Relaxed structures from a DFT study of an adlayer of N(CH3)2 on N/Ti-terminated TiN(100)

They can include metastable forms and reference structures, such as a clean host or a free molecule. Learned potentials proposed many of the starting structures, and made any amorphous part.

A slab (C6H18N51Ti48), relaxed in rev-vdW-DF2 with the first 48 atoms held:
123
Lattice="10.7848 0 0 -4.148 9.9552 0 0 0 25" pbc="T T F"
N 0.01 0 6
Ti 2.084 0.415 6
N 4.158 0.83 6
Ti 6.232 1.244 6
N 8.306 1.659 6
Ti -0.405 2.074 6
N 1.669 2.489 6
Ti 3.743 2.904 6
N 5.817 3.318 6
Ti 7.891 3.733 6
N -0.82 4.148 6
Ti 1.254 4.563 6
N 3.328 4.978 6
Ti 5.402 5.392 6
N 7.476 5.807 6
Ti -1.234 6.222 6
N 0.84 6.637 6
Ti 2.914 7.052 6
N 4.988 7.466 6
Ti 7.062 7.881 6
N -1.649 8.296 6
Ti 0.425 8.711 6
N 2.499 9.126 6
Ti 4.573 9.54 6
Ti 0.01 0 8.115
N 2.084 0.415 8.115
Ti 4.158 0.83 8.115
N 6.232 1.244 8.115
Ti 8.306 1.659 8.115
N -0.405 2.074 8.115
Ti 1.669 2.489 8.115
N 3.743 2.904 8.115
Ti 5.817 3.318 8.115
N 7.891 3.733 8.115
Ti -0.82 4.148 8.115
N 1.254 4.563 8.115
Ti 3.328 4.978 8.115
N 5.402 5.392 8.115
Ti 7.476 5.807 8.115
N -1.234 6.222 8.115
Ti 0.84 6.637 8.115
N 2.914 7.052 8.115
Ti 4.988 7.466 8.115
N 7.062 7.881 8.115
Ti -1.649 8.296 8.115
N 0.425 8.711 8.115
Ti 2.499 9.126 8.115
N 4.573 9.54 8.115
N 0.012 0.002 10.246
Ti 2.086 0.37 10.221
N 4.165 0.83 10.242
Ti 6.278 1.247 10.22
Ti -0.444 2.059 10.219
N 1.665 2.481 10.247
Ti 3.753 2.908 10.219
N 5.819 3.323 10.244
Ti 7.896 3.699 10.22
N -0.821 4.154 10.242
Ti 1.256 4.572 10.219
N 3.328 4.977 10.239
Ti 5.389 5.424 10.223
N 7.473 5.803 10.245
Ti -1.25 6.267 10.22
N 0.842 6.64 10.243
Ti 2.946 7.051 10.219
Ti 7.055 7.89 10.231
Ti 0.392 8.702 10.217
N 2.496 9.122 10.245
Ti 4.584 9.54 10.226
N 8.309 1.652 10.262
N 4.991 7.472 10.26
N -1.657 8.295 10.263
Ti 4.155 0.827 12.226
Ti 1.676 2.499 12.223
Ti 5.817 3.309 12.227
Ti -0.82 4.144 12.225
Ti 3.328 4.974 12.232
Ti 7.469 5.816 12.225
Ti 0.834 6.632 12.224
Ti 2.505 9.127 12.226
Ti -4.134 9.953 12.241
N 7.888 3.752 12.349
N 7.059 7.878 12.342
N 0.447 8.715 12.341
N 4.572 9.537 12.338
N 2.085 0.425 12.365
N 6.22 1.239 12.353
N -0.391 2.082 12.361
N 3.744 2.901 12.384
N 1.252 4.562 12.382
N 5.403 5.38 12.358
N -1.235 6.21 12.355
N 2.898 7.043 12.35
Ti 8.313 1.659 12.545
Ti 4.972 7.468 12.569
Ti -1.645 8.297 12.554
N 8.259 1.706 14.513
N 4.949 7.474 14.525
N -1.502 8.278 14.521
H 3.311 0.314 14.718
H -1.116 3.251 14.766
H 3.668 5.813 14.753
H 5.807 9.386 14.781
H 3.032 9.872 14.806
H -2.377 6.386 14.863
C -0.779 9.299 15.244
C 7.341 0.9 15.285
C 8.804 2.798 15.284
C 4.423 6.388 15.318
C -1.661 7.087 15.324
C 5.668 8.439 15.332
H 6.344 1.381 15.405
H 0.298 9.046 15.374
H 8.062 3.609 15.465
H -0.704 6.53 15.457
H 5.209 5.669 15.639
H 6.666 8.075 15.641
H 3.924 6.761 16.236
H 7.735 0.7 16.302
H 9.165 2.457 16.275
H -2.036 7.327 16.339
H 5.103 8.688 16.253
H -1.202 9.459 16.257

A slab (C6H18N51Ti48), relaxed in rev-vdW-DF2 with the first 48 atoms held:
123
Lattice="10.7848 0 0 -4.148 9.9552 0 0 0 25" pbc="T T F"
N 0.01 0 6
Ti 2.084 0.415 6
N 4.158 0.83 6
Ti 6.232 1.244 6
N 8.306 1.659 6
Ti -0.405 2.074 6
N 1.669 2.489 6
Ti 3.743 2.904 6
N 5.817 3.318 6
Ti 7.891 3.733 6
N -0.82 4.148 6
Ti 1.254 4.563 6
N 3.328 4.978 6
Ti 5.402 5.392 6
N 7.476 5.807 6
Ti -1.234 6.222 6
N 0.84 6.637 6
Ti 2.914 7.052 6
N 4.988 7.466 6
Ti 7.062 7.881 6
N -1.649 8.296 6
Ti 0.425 8.711 6
N 2.499 9.126 6
Ti 4.573 9.54 6
Ti 0.01 0 8.115
N 2.084 0.415 8.115
Ti 4.158 0.83 8.115
N 6.232 1.244 8.115
Ti 8.306 1.659 8.115
N -0.405 2.074 8.115
Ti 1.669 2.489 8.115
N 3.743 2.904 8.115
Ti 5.817 3.318 8.115
N 7.891 3.733 8.115
Ti -0.82 4.148 8.115
N 1.254 4.563 8.115
Ti 3.328 4.978 8.115
N 5.402 5.392 8.115
Ti 7.476 5.807 8.115
N -1.234 6.222 8.115
Ti 0.84 6.637 8.115
N 2.914 7.052 8.115
Ti 4.988 7.466 8.115
N 7.062 7.881 8.115
Ti -1.649 8.296 8.115
N 0.425 8.711 8.115
Ti 2.499 9.126 8.115
N 4.573 9.54 8.115
N 0.002 0.005 10.244
Ti 2.089 0.429 10.219
N 4.16 0.829 10.242
Ti 6.227 1.248 10.233
N 8.305 1.66 10.247
Ti -0.412 2.113 10.221
N 1.675 2.491 10.241
Ti 3.777 2.902 10.22
Ti 7.885 3.737 10.231
Ti 1.225 4.546 10.219
N 3.324 4.98 10.243
Ti 5.416 5.366 10.216
N 7.477 5.806 10.242
Ti -1.234 6.178 10.222
N 0.839 6.636 10.239
Ti 2.917 7.084 10.218
N 4.987 7.461 10.241
Ti 7.051 7.872 10.22
N -1.643 8.292 10.245
Ti 0.466 8.727 10.223
Ti 4.533 9.532 10.222
N 5.824 3.315 10.26
N -0.827 4.146 10.262
N 2.497 9.132 10.263
Ti 4.157 0.832 12.233
Ti 8.303 1.655 12.238
Ti 1.663 2.486 12.228
Ti 3.335 4.973 12.217
Ti 7.475 5.813 12.235
Ti 0.839 6.635 12.222
Ti 4.987 7.474 12.228
Ti -1.655 8.3 12.221
Ti -4.13 9.95 12.223
N 6.231 1.245 12.341
N 7.888 3.733 12.341
N 1.272 4.567 12.346
N 5.392 5.406 12.35
N 2.916 7.031 12.341
N 2.084 0.413 12.383
N -0.401 2.062 12.363
N 3.734 2.906 12.358
N -1.235 6.237 12.354
N 7.063 7.883 12.384
N 0.412 8.706 12.355
N 4.582 9.542 12.365
Ti -0.818 4.145 12.542
Ti 5.818 3.331 12.576
Ti 2.5 9.121 12.551
N 5.835 3.341 14.531
N -0.759 4.202 14.512
N 2.476 8.997 14.519
H 4.445 8.274 14.731
H 7.785 2.563 14.763
H 0.764 2.767 14.756
H 4.063 4.467 14.758
H 8.266 5.325 14.819
H 4.783 0.02 14.851
C 6.845 2.676 15.33
C 0.332 3.642 15.274
C 4.753 3.839 15.348
C -1.537 5.139 15.29
C 3.471 8.251 15.254
C 1.291 9.219 15.315
H 1.157 4.37 15.443
H -1.031 6.125 15.404
H 3.188 7.183 15.394
H 0.681 8.294 15.442
H 6.523 1.673 15.669
H 4.145 3.021 15.794
H 7.091 3.269 16.234
H 5.129 4.462 16.186
H -0.006 3.291 16.271
H -1.736 4.752 16.309
H 3.64 8.68 16.263
H 1.545 9.579 16.332

A slab (C8H24N52Ti48), relaxed in rev-vdW-DF2 with the first 48 atoms held:
132
Lattice="10.7848 0 0 -4.148 9.9552 0 0 0 25" pbc="T T F"
N 0.01 0 6
Ti 2.084 0.415 6
N 4.158 0.83 6
Ti 6.232 1.244 6
N 8.306 1.659 6
Ti -0.405 2.074 6
N 1.669 2.489 6
Ti 3.743 2.904 6
N 5.817 3.318 6
Ti 7.891 3.733 6
N -0.82 4.148 6
Ti 1.254 4.563 6
N 3.328 4.978 6
Ti 5.402 5.392 6
N 7.476 5.807 6
Ti -1.234 6.222 6
N 0.84 6.637 6
Ti 2.914 7.052 6
N 4.988 7.466 6
Ti 7.062 7.881 6
N -1.649 8.296 6
Ti 0.425 8.711 6
N 2.499 9.126 6
Ti 4.573 9.54 6
Ti 0.01 0 8.115
N 2.084 0.415 8.115
Ti 4.158 0.83 8.115
N 6.232 1.244 8.115
Ti 8.306 1.659 8.115
N -0.405 2.074 8.115
Ti 1.669 2.489 8.115
N 3.743 2.904 8.115
Ti 5.817 3.318 8.115
N 7.891 3.733 8.115
Ti -0.82 4.148 8.115
N 1.254 4.563 8.115
Ti 3.328 4.978 8.115
N 5.402 5.392 8.115
Ti 7.476 5.807 8.115
N -1.234 6.222 8.115
Ti 0.84 6.637 8.115
N 2.914 7.052 8.115
Ti 4.988 7.466 8.115
N 7.062 7.881 8.115
Ti -1.649 8.296 8.115
N 0.425 8.711 8.115
Ti 2.499 9.126 8.115
N 4.573 9.54 8.115
N 0.01 0 10.247
Ti 2.079 0.421 10.232
N 4.162 0.833 10.243
Ti 6.27 1.24 10.218
Ti -0.407 2.067 10.227
Ti 3.709 2.895 10.216
N 5.813 3.323 10.244
Ti 7.908 3.701 10.213
N -0.818 4.152 10.241
Ti 1.261 4.522 10.22
N 3.328 4.978 10.238
Ti 5.396 5.433 10.22
N 7.476 5.803 10.241
Ti -1.251 6.254 10.213
N 0.844 6.632 10.244
Ti 2.948 7.06 10.216
Ti 7.064 7.888 10.227
Ti 0.387 8.715 10.218
N 2.495 9.122 10.243
Ti 4.578 9.534 10.232
N 8.313 1.652 10.259
N 1.664 2.482 10.263
N 4.993 7.473 10.263
N -1.656 8.303 10.258
Ti 0.01 0 12.237
Ti 4.154 0.836 12.226
Ti 5.825 3.317 12.213
Ti -0.823 4.139 12.223
Ti 3.328 4.978 12.223
Ti 7.48 5.817 12.223
Ti 0.832 6.638 12.213
Ti 2.504 9.119 12.226
N 6.219 1.243 12.348
N -0.415 2.07 12.336
N 3.763 2.913 12.35
N 7.887 3.752 12.334
N -1.23 6.204 12.334
N 2.894 7.042 12.35
N 7.072 7.885 12.336
N 0.438 8.712 12.347
N 2.087 0.424 12.354
N 1.253 4.57 12.357
N 5.404 5.385 12.357
N 4.571 9.531 12.354
Ti 8.298 1.662 12.546
Ti -1.641 8.293 12.546
Ti 1.668 2.498 12.591
Ti 4.989 7.457 12.592
N 8.202 1.795 14.512
N 1.642 2.52 14.548
N 5.016 7.43 14.548
N -1.54 8.164 14.511
H -1.12 3.299 14.728
H 7.787 6.656 14.733
H 1.183 0.468 14.785
H 2.161 4.555 14.76
H 4.506 5.393 14.757
H 5.469 9.483 14.788
H 6.956 0.128 14.864
H -0.301 9.837 14.858
C 8.737 2.941 15.212
H 8.018 3.792 15.247
C -2.07 7.018 15.215
C 7.205 1.109 15.302
H -1.349 6.17 15.252
C -0.543 8.854 15.297
C 1.245 1.397 15.373
H 6.252 1.684 15.38
C 1.999 3.654 15.371
C 4.668 6.292 15.37
H 0.413 8.284 15.369
C 5.41 8.554 15.375
H 0.267 1.571 15.866
H 6.388 8.382 15.867
H 2.923 3.462 15.958
H 3.746 6.48 15.962
H 1.199 3.896 16.104
H 5.473 6.051 16.098
H 1.985 1.215 16.18
H 4.669 8.732 16.182
H 7.562 0.927 16.336
H 9.001 2.692 16.26
H -2.333 7.269 16.263
H -0.895 9.034 16.332

A slab (C8H24N52Ti48), relaxed in rev-vdW-DF2 with the first 48 atoms held:
132
Lattice="10.7848 0 0 -4.148 9.9552 0 0 0 25" pbc="T T F"
N 0.01 0 6
Ti 2.084 0.415 6
N 4.158 0.83 6
Ti 6.232 1.244 6
N 8.306 1.659 6
Ti -0.405 2.074 6
N 1.669 2.489 6
Ti 3.743 2.904 6
N 5.817 3.318 6
Ti 7.891 3.733 6
N -0.82 4.148 6
Ti 1.254 4.563 6
N 3.328 4.978 6
Ti 5.402 5.392 6
N 7.476 5.807 6
Ti -1.234 6.222 6
N 0.84 6.637 6
Ti 2.914 7.052 6
N 4.988 7.466 6
Ti 7.062 7.881 6
N -1.649 8.296 6
Ti 0.425 8.711 6
N 2.499 9.126 6
Ti 4.573 9.54 6
Ti 0.01 0 8.115
N 2.084 0.415 8.115
Ti 4.158 0.83 8.115
N 6.232 1.244 8.115
Ti 8.306 1.659 8.115
N -0.405 2.074 8.115
Ti 1.669 2.489 8.115
N 3.743 2.904 8.115
Ti 5.817 3.318 8.115
N 7.891 3.733 8.115
Ti -0.82 4.148 8.115
N 1.254 4.563 8.115
Ti 3.328 4.978 8.115
N 5.402 5.392 8.115
Ti 7.476 5.807 8.115
N -1.234 6.222 8.115
Ti 0.84 6.637 8.115
N 2.914 7.052 8.115
Ti 4.988 7.466 8.115
N 7.062 7.881 8.115
Ti -1.649 8.296 8.115
N 0.425 8.711 8.115
Ti 2.499 9.126 8.115
N 4.573 9.54 8.115
Ti 2.121 0.416 10.22
Ti 6.224 1.241 10.231
Ti -0.436 2.074 10.213
N 1.664 2.494 10.243
Ti 3.755 2.875 10.213
N 5.819 3.317 10.242
Ti 7.891 3.725 10.231
N -0.822 4.149 10.242
Ti 1.242 4.598 10.22
N 3.335 4.975 10.243
Ti 5.439 5.394 10.22
Ti -1.242 6.219 10.231
Ti 2.882 7.051 10.213
N 4.983 7.472 10.243
Ti 7.074 7.852 10.213
N -1.648 8.294 10.242
Ti 0.425 8.703 10.231
N 2.497 9.126 10.242
Ti 4.56 9.575 10.22
N -4.131 9.953 10.243
N 4.164 0.824 10.261
N 8.299 1.662 10.261
N 7.482 5.801 10.261
N 0.832 6.64 10.261
Ti 0.005 0.01 12.216
Ti 1.681 2.488 12.216
Ti 5.813 3.314 12.229
Ti -0.822 4.142 12.229
Ti 3.324 4.988 12.216
Ti 4.999 7.466 12.216
Ti -1.654 8.291 12.229
Ti 2.496 9.12 12.229
N 6.221 1.236 12.343
N -0.384 2.08 12.342
N 3.741 2.925 12.342
N 7.888 3.72 12.342
N -1.245 6.214 12.342
N 2.934 7.057 12.342
N 7.059 7.902 12.342
N 0.422 8.697 12.342
N 2.076 0.413 12.357
N 1.256 4.555 12.357
N 5.395 5.391 12.357
N 4.575 9.533 12.357
Ti 4.149 0.831 12.57
Ti 8.311 1.652 12.57
Ti 7.468 5.809 12.569
Ti 0.845 6.63 12.569
N 4.115 0.93 14.53
N 8.42 1.659 14.53
N 7.435 5.909 14.529
N 0.952 6.639 14.529
H 5.814 2.17 14.723
H 8.913 3.704 14.719
H -1.655 7.154 14.721
H 1.451 8.683 14.719
H 0.341 4.644 14.83
H 5.828 4.577 14.827
H -1.647 9.561 14.826
H 3.671 9.616 14.83
C 4.891 1.903 15.266
C 9.026 2.749 15.261
C -2.578 6.887 15.263
C 1.561 7.728 15.26
C 3.092 0.351 15.373
C 8.285 0.493 15.373
C 6.414 5.328 15.372
C 0.81 5.474 15.373
H -0.677 2.565 15.454
H 4.306 2.829 15.468
H 2.642 7.541 15.452
H -3.166 7.813 15.458
H 9.273 0.133 15.743
H 1.796 5.109 15.744
H 5.698 6.097 15.744
H 2.382 1.123 15.75
H 7.666 0.707 16.269
H 5.21 1.504 16.252
H 8.544 2.89 16.251
H 6.853 4.839 16.266
H 0.191 5.691 16.268
H -2.261 6.494 16.251
H 1.08 7.87 16.251
H -0.617 9.811 16.264

A slab (C8H24N52Ti48), relaxed in rev-vdW-DF2 with the first 48 atoms held:
132
Lattice="10.7848 0 0 -4.148 9.9552 0 0 0 25" pbc="T T F"
N 0.01 0 6
Ti 2.084 0.415 6
N 4.158 0.83 6
Ti 6.232 1.244 6
N 8.306 1.659 6
Ti -0.405 2.074 6
N 1.669 2.489 6
Ti 3.743 2.904 6
N 5.817 3.318 6
Ti 7.891 3.733 6
N -0.82 4.148 6
Ti 1.254 4.563 6
N 3.328 4.978 6
Ti 5.402 5.392 6
N 7.476 5.807 6
Ti -1.234 6.222 6
N 0.84 6.637 6
Ti 2.914 7.052 6
N 4.988 7.466 6
Ti 7.062 7.881 6
N -1.649 8.296 6
Ti 0.425 8.711 6
N 2.499 9.126 6
Ti 4.573 9.54 6
Ti 0.01 0 8.115
N 2.084 0.415 8.115
Ti 4.158 0.83 8.115
N 6.232 1.244 8.115
Ti 8.306 1.659 8.115
N -0.405 2.074 8.115
Ti 1.669 2.489 8.115
N 3.743 2.904 8.115
Ti 5.817 3.318 8.115
N 7.891 3.733 8.115
Ti -0.82 4.148 8.115
N 1.254 4.563 8.115
Ti 3.328 4.978 8.115
N 5.402 5.392 8.115
Ti 7.476 5.807 8.115
N -1.234 6.222 8.115
Ti 0.84 6.637 8.115
N 2.914 7.052 8.115
Ti 4.988 7.466 8.115
N 7.062 7.881 8.115
Ti -1.649 8.296 8.115
N 0.425 8.711 8.115
Ti 2.499 9.126 8.115
N 4.573 9.54 8.115
N 0.01 0 10.247
Ti 2.079 0.422 10.231
N 4.162 0.833 10.243
Ti 6.27 1.24 10.218
Ti -0.407 2.067 10.228
Ti 3.709 2.895 10.216
N 5.813 3.323 10.244
Ti 7.908 3.701 10.213
N -0.819 4.152 10.241
Ti 1.26 4.522 10.22
N 3.328 4.978 10.238
Ti 5.396 5.434 10.22
N 7.475 5.803 10.241
Ti -1.251 6.254 10.213
N 0.844 6.632 10.244
Ti 2.947 7.06 10.216
Ti 7.064 7.888 10.228
Ti 0.387 8.715 10.218
N 2.494 9.122 10.243
Ti 4.578 9.534 10.231
N 8.313 1.652 10.258
N 1.664 2.482 10.263
N 4.993 7.473 10.263
N -1.656 8.303 10.258
Ti 0.01 0 12.237
Ti 4.154 0.836 12.225
Ti 5.825 3.317 12.213
Ti -0.823 4.138 12.223
Ti 3.328 4.978 12.223
Ti 7.48 5.817 12.223
Ti 0.832 6.638 12.213
Ti 2.503 9.119 12.225
N 6.219 1.243 12.347
N -0.415 2.07 12.336
N 3.763 2.913 12.35
N 7.887 3.752 12.335
N -1.23 6.203 12.335
N 2.894 7.042 12.35
N 7.072 7.885 12.336
N 0.438 8.712 12.347
N 2.087 0.424 12.353
N 1.253 4.57 12.358
N 5.404 5.385 12.358
N 4.57 9.531 12.353
Ti 8.297 1.662 12.546
Ti -1.641 8.293 12.546
Ti 1.668 2.498 12.591
Ti 4.988 7.458 12.591
N 8.198 1.793 14.511
N 1.645 2.518 14.548
N 5.011 7.438 14.548
N -1.541 8.164 14.511
H -1.113 3.284 14.731
H 7.771 6.671 14.732
H 1.188 0.465 14.785
H 2.16 4.554 14.76
H 4.496 5.402 14.76
H 5.468 9.49 14.785
H 6.937 0.136 14.86
H -0.282 9.823 14.859
C 8.742 2.932 15.215
C -2.084 7.025 15.216
C 7.191 1.117 15.297
H 8.03 3.788 15.254
H -1.371 6.17 15.257
C -0.535 8.842 15.297
C 1.256 1.392 15.374
H 6.242 1.699 15.368
C 2.006 3.651 15.37
C 4.649 6.305 15.37
H 0.415 8.261 15.367
C 5.399 8.564 15.374
H 0.283 1.566 15.877
H 2.936 3.459 15.948
H 3.719 6.496 15.947
H 6.372 8.389 15.878
H 1.212 3.889 16.11
H 5.443 6.067 16.111
H 2.004 1.209 16.173
H 4.65 8.747 16.173
H 7.54 0.934 16.333
H 9.005 2.677 16.262
H -2.348 7.281 16.262
H -0.884 9.024 16.333

A slab (C8H24N52Ti48), relaxed in rev-vdW-DF2 with the first 48 atoms held:
132
Lattice="10.7848 0 0 -4.148 9.9552 0 0 0 25" pbc="T T F"
N 0.01 0 6
Ti 2.084 0.415 6
N 4.158 0.83 6
Ti 6.232 1.244 6
N 8.306 1.659 6
Ti -0.405 2.074 6
N 1.669 2.489 6
Ti 3.743 2.904 6
N 5.817 3.318 6
Ti 7.891 3.733 6
N -0.82 4.148 6
Ti 1.254 4.563 6
N 3.328 4.978 6
Ti 5.402 5.392 6
N 7.476 5.807 6
Ti -1.234 6.222 6
N 0.84 6.637 6
Ti 2.914 7.052 6
N 4.988 7.466 6
Ti 7.062 7.881 6
N -1.649 8.296 6
Ti 0.425 8.711 6
N 2.499 9.126 6
Ti 4.573 9.54 6
Ti 0.01 0 8.115
N 2.084 0.415 8.115
Ti 4.158 0.83 8.115
N 6.232 1.244 8.115
Ti 8.306 1.659 8.115
N -0.405 2.074 8.115
Ti 1.669 2.489 8.115
N 3.743 2.904 8.115
Ti 5.817 3.318 8.115
N 7.891 3.733 8.115
Ti -0.82 4.148 8.115
N 1.254 4.563 8.115
Ti 3.328 4.978 8.115
N 5.402 5.392 8.115
Ti 7.476 5.807 8.115
N -1.234 6.222 8.115
Ti 0.84 6.637 8.115
N 2.914 7.052 8.115
Ti 4.988 7.466 8.115
N 7.062 7.881 8.115
Ti -1.649 8.296 8.115
N 0.425 8.711 8.115
Ti 2.499 9.126 8.115
N 4.573 9.54 8.115
Ti 2.076 0.412 10.231
Ti 6.201 1.244 10.213
N 8.301 1.664 10.243
Ti -0.393 2.045 10.213
N 1.671 2.487 10.242
Ti 3.743 2.895 10.231
N 5.815 3.319 10.242
Ti 7.878 3.768 10.22
N -0.813 4.146 10.243
Ti 1.291 4.564 10.22
Ti 5.395 5.389 10.231
Ti -1.266 6.222 10.213
N 0.835 6.642 10.243
Ti 2.926 7.023 10.213
N 4.989 7.465 10.242
Ti 7.062 7.873 10.231
N -1.651 8.297 10.242
Ti 0.412 8.745 10.22
N 2.506 9.123 10.243
Ti 4.61 9.542 10.22
N 4.151 0.833 10.261
N 3.334 4.972 10.261
N 7.469 5.81 10.261
N -4.132 9.95 10.261
Ti 8.317 1.659 12.216
Ti 1.664 2.484 12.229
Ti 5.815 3.312 12.229
Ti -0.824 4.158 12.216
Ti 0.851 6.636 12.216
Ti 4.983 7.462 12.229
Ti -1.652 8.29 12.229
Ti 2.494 9.136 12.216
N 2.073 0.406 12.343
N 6.252 1.25 12.342
N -0.407 2.095 12.342
N 3.74 2.89 12.343
N 5.392 5.384 12.342
N -1.214 6.228 12.342
N 2.911 7.072 12.342
N 7.058 7.867 12.342
N 7.893 3.726 12.357
N 1.247 4.561 12.357
N 0.427 8.703 12.357
N 4.565 9.539 12.357
Ti 0.001 0.002 12.57
Ti 4.163 0.822 12.569
Ti 3.321 4.979 12.569
Ti 7.481 5.8 12.57
N -0.034 0.103 14.53
N 4.27 0.829 14.53
N 3.29 5.082 14.529
N 7.587 5.807 14.53
H 1.668 1.34 14.72
H 4.767 2.873 14.72
H 4.981 6.334 14.717
H -2.703 7.852 14.72
H 1.693 3.74 14.831
H 6.983 3.809 14.827
H 4.982 8.743 14.828
H -0.487 8.788 14.828
C 0.744 1.077 15.263
C 4.876 1.918 15.262
C 4.058 6.066 15.259
C -2.595 6.898 15.264
C 2.273 4.498 15.374
C 7.443 4.642 15.374
C 5.578 9.486 15.374
C -0.019 9.618 15.373
H 5.957 1.732 15.457
H 0.16 2.006 15.46
H -1.515 6.712 15.463
H 3.466 6.991 15.45
H 1.552 5.263 15.743
H 0.967 9.255 15.744
H 9.02 0.306 15.751
H 8.428 4.283 15.754
H 4.375 5.679 16.25
H 1.06 0.682 16.251
H 4.392 2.06 16.251
H 2.715 4.015 16.27
H 6.816 4.858 16.263
H 7.702 7.04 16.251
H 6.015 8.989 16.265
H -0.639 9.835 16.267

A slab (C10H30N53Ti48), relaxed in rev-vdW-DF2 with the first 48 atoms held:
141
Lattice="10.7848 0 0 -4.148 9.9552 0 0 0 25" pbc="T T F"
N 0.01 0 6
Ti 2.084 0.415 6
N 4.158 0.83 6
Ti 6.232 1.244 6
N 8.306 1.659 6
Ti -0.405 2.074 6
N 1.669 2.489 6
Ti 3.743 2.904 6
N 5.817 3.318 6
Ti 7.891 3.733 6
N -0.82 4.148 6
Ti 1.254 4.563 6
N 3.328 4.978 6
Ti 5.402 5.392 6
N 7.476 5.807 6
Ti -1.234 6.222 6
N 0.84 6.637 6
Ti 2.914 7.052 6
N 4.988 7.466 6
Ti 7.062 7.881 6
N -1.649 8.296 6
Ti 0.425 8.711 6
N 2.499 9.126 6
Ti 4.573 9.54 6
Ti 0.01 0 8.115
N 2.084 0.415 8.115
Ti 4.158 0.83 8.115
N 6.232 1.244 8.115
Ti 8.306 1.659 8.115
N -0.405 2.074 8.115
Ti 1.669 2.489 8.115
N 3.743 2.904 8.115
Ti 5.817 3.318 8.115
N 7.891 3.733 8.115
Ti -0.82 4.148 8.115
N 1.254 4.563 8.115
Ti 3.328 4.978 8.115
N 5.402 5.392 8.115
Ti 7.476 5.807 8.115
N -1.234 6.222 8.115
Ti 0.84 6.637 8.115
N 2.914 7.052 8.115
Ti 4.988 7.466 8.115
N 7.062 7.881 8.115
Ti -1.649 8.296 8.115
N 0.425 8.711 8.115
Ti 2.499 9.126 8.115
N 4.573 9.54 8.115
Ti 2.087 0.425 10.218
Ti 6.207 1.204 10.219
N 8.303 1.659 10.246
Ti -0.396 2.074 10.233
N 1.669 2.489 10.247
Ti 3.737 2.891 10.225
N 5.823 3.313 10.246
Ti 7.931 3.734 10.216
Ti 1.27 4.556 10.235
Ti 5.355 5.389 10.216
N 7.467 5.811 10.238
Ti -1.221 6.184 10.212
N 0.84 6.64 10.243
Ti 2.911 7.061 10.228
N 4.984 7.468 10.238
Ti 7.045 7.919 10.214
N -1.646 8.292 10.239
Ti 0.446 8.749 10.215
Ti 4.568 9.542 10.224
N 0.008 0.007 10.254
N 4.155 0.831 10.259
N -0.808 4.142 10.264
N 3.323 4.976 10.261
N 2.501 9.123 10.26
Ti 8.318 1.659 12.228
Ti 1.67 2.489 12.236
Ti 5.814 3.314 12.214
Ti 7.476 5.806 12.204
Ti 0.843 6.633 12.218
Ti 4.982 7.475 12.221
Ti -1.661 8.296 12.215
N 2.074 0.407 12.29
N 6.239 1.256 12.344
N 3.748 2.886 12.334
N 7.873 3.733 12.344
N -1.24 6.241 12.319
N 2.912 7.06 12.336
N 0.415 8.688 12.323
N 4.584 9.546 12.3
N -0.405 2.077 12.372
N 1.272 4.572 12.369
N 5.404 5.391 12.357
N 7.059 7.873 12.356
Ti 4.137 0.823 12.545
Ti -0.834 4.172 12.549
Ti 3.361 4.974 12.621
Ti 2.506 9.123 12.556
Ti -4.129 9.942 12.581
N 3.952 0.624 14.481
N -0.983 4.388 14.516
H -1.661 9.053 14.533
N 2.708 9.188 14.498
N -4.073 9.9 14.549
N 3.499 4.93 14.583
H 7.041 1.325 14.696
H 0.081 6.202 14.734
H 0.573 1.988 14.789
H 5.512 5.537 14.784
H 6.101 7.89 14.765
H 8.577 0.412 14.879
H 8.872 2.542 14.864
H 1.509 4.249 14.856
H 2.247 7.188 14.94
H 0.012 8.514 14.922
H 4.77 2.472 15.032
C -0.707 9.344 15.031
C 7.488 0.397 15.091
C -0.736 5.631 15.206
H -1.631 6.296 15.216
C 8.918 3.549 15.292
H 7.878 3.95 15.331
C 0.486 1.062 15.378
C 2.404 4.505 15.439
C 4.655 5.239 15.402
C 2.56 8.11 15.447
C 6.449 8.739 15.372
C 4.403 1.545 15.495
H 1.455 0.874 15.88
H -3.43 8.401 15.921
H 2.689 3.624 16.048
H 4.961 4.369 16.021
H 3.515 7.891 15.966
H 5.21 1.124 16.123
H 4.439 6.059 16.118
H 5.676 8.95 16.14
H -0.951 9.439 16.107
H 7.362 0.424 16.19
H -0.255 1.257 16.182
H 3.577 1.819 16.185
H 2.127 5.302 16.161
H 1.821 8.353 16.24
H 9.268 3.447 16.34
H -0.441 5.459 16.261
